Relaxed structures: Zn0.4375Cd0.5625Se/Zn0.1875Cd0.1875Mg0.625Se on InP(001)

Each layer is strained to the substrate's lattice, and an alloy is one quasirandom cell.

Bulk Zn0.1875Cd0.1875Mg0.625Se, strained in its (001) plane (3 Cd, 10 Mg, 16 Se and 3 Zn atoms), relaxed in r2SCAN+rVV10:
32
Lattice="8.3226 0 0 0 8.3226 0 0 0 11.8983" pbc="T T T"
Mg 4.162 0.016 0.765
Zn 8.303 0.027 0.792
Mg 4.163 4.146 0.769
Mg 0.001 4.159 0.793
Se 2.015 0.107 2.193
Se 6.288 8.32 2.205
Se 2.08 4.047 2.271
Se 6.243 4.157 2.262
Zn 2.048 2.048 3.726
Mg 6.247 2.062 3.713
Cd 2.054 6.266 3.717
Mg 6.259 6.251 3.707
Se 4.096 2.056 5.121
Se 0.044 2.027 5.186
Se 4.218 6.225 5.221
Se 8.261 6.303 5.286
Zn 8.303 0.028 6.645
Mg 4.175 0 6.651
Mg 4.171 4.118 6.662
Mg 8.321 4.145 6.666
Se 2.015 8.318 8.026
Se 6.305 0.026 8.108
Se 2.081 4.155 8.117
Se 6.254 4.168 8.183
Cd 2.056 2.039 9.684
Mg 6.282 2.076 9.651
Cd 2.064 6.273 9.685
Mg 6.29 6.286 9.658
Se 4.229 2.075 11.169
Se 4.225 6.248 11.197
Se 8.269 2.029 11.258
Se 8.287 6.315 11.285

A superlattice of the two layers (18 Cd, 15 Mg, 48 Se and 15 Zn atoms), relaxed in r2SCAN:
96
Lattice="8.3226 0 0 0 8.3226 0 0 0 35.6475" pbc="T T T"
Zn 0.034 0.04 0.659
Cd 4.118 0.048 0.675
Zn 0.032 4.116 0.688
Cd 4.11 4.099 0.692
Se 6.351 0.025 2.065
Se 6.352 4.138 2.102
Se 1.962 0.1 2.179
Se 1.951 4.048 2.223
Zn 2.007 2.051 3.668
Cd 6.293 2.063 3.72
Cd 2.025 6.254 3.685
Cd 6.309 6.262 3.666
Se 4.023 2.076 5.073
Se 0.125 1.961 5.242
Se 4.171 6.238 5.206
Se 8.321 6.357 5.366
Cd 0.036 4.12 6.743
Zn 0.036 0.036 6.777
Cd 4.109 0.042 6.765
Cd 4.099 4.112 6.759
Se 6.352 0.121 8.186
Se 6.243 4.046 8.288
Se 1.955 8.322 8.318
Se 2.052 4.163 8.421
Zn 2.019 2.056 9.704
Zn 6.314 2.056 9.695
Zn 2.008 6.268 9.714
Cd 6.311 6.272 9.703
Se 4.166 2.051 10.924
Se 4.043 6.253 11.052
Se 0.004 2.074 11.157
Se 0.118 6.244 11.282
Zn 0.034 0.035 12.584
Cd 4.113 0.038 12.603
Zn 0.032 4.121 12.581
Cd 4.106 4.106 12.569
Se 6.343 4.169 13.976
Se 6.351 8.313 13.98
Se 1.958 0.114 14.114
Se 1.956 4.027 14.116
Zn 2.006 2.061 15.604
Cd 6.28 2.077 15.578
Cd 2.036 6.237 15.569
Cd 6.309 6.244 15.605
Se 4.045 2.089 16.993
Se 0.086 2.031 17.138
Se 4.157 6.228 17.138
Se 0.028 6.293 17.278
Mg 4.141 0.043 18.524
Zn 0.029 0.043 18.598
Mg 0.024 4.121 18.617
Mg 4.135 4.113 18.564
Se 6.285 0.031 19.944
Se 2.045 0.117 20.021
Se 6.233 4.141 20.03
Se 2.087 4.041 20.102
Mg 6.268 6.273 21.446
Mg 6.259 2.058 21.499
Cd 2.068 6.269 21.528
Zn 2.059 2.051 21.553
Se 4.121 2.073 22.92
Se 0.039 2.03 22.985
Se 4.252 6.242 22.998
Se 8.247 6.303 23.06
Mg 4.182 0.014 24.429
Zn 8.3 0.024 24.435
Mg 4.189 4.141 24.442
Mg 8.314 4.151 24.454
Se 2.024 0.001 25.799
Se 6.296 0.018 25.891
Se 2.089 4.166 25.881
Se 6.253 4.163 25.968
Mg 6.264 2.065 27.42
Mg 6.268 6.278 27.428
Cd 2.064 2.05 27.457
Cd 2.067 6.277 27.461
Se 8.256 2.028 29.005
Se 4.233 2.072 28.958
Se 4.226 6.256 28.983
Se 8.271 6.312 29.032
Zn 8.295 0.024 30.434
Mg 4.183 4.15 30.443
Mg 8.309 4.157 30.424
Mg 4.178 0.016 30.461
Se 1.995 0.102 31.84
Se 2.064 4.051 31.879
Se 6.265 4.176 31.931
Se 6.315 8.314 31.899
Zn 2.003 2.065 33.339
Cd 2.022 6.249 33.348
Mg 6.301 2.079 33.371
Mg 6.324 6.248 33.412
Se 4.083 2.073 34.646
Se 4.202 6.235 34.805
Se 0.068 2.086 34.886
Se 8.315 6.232 35.034
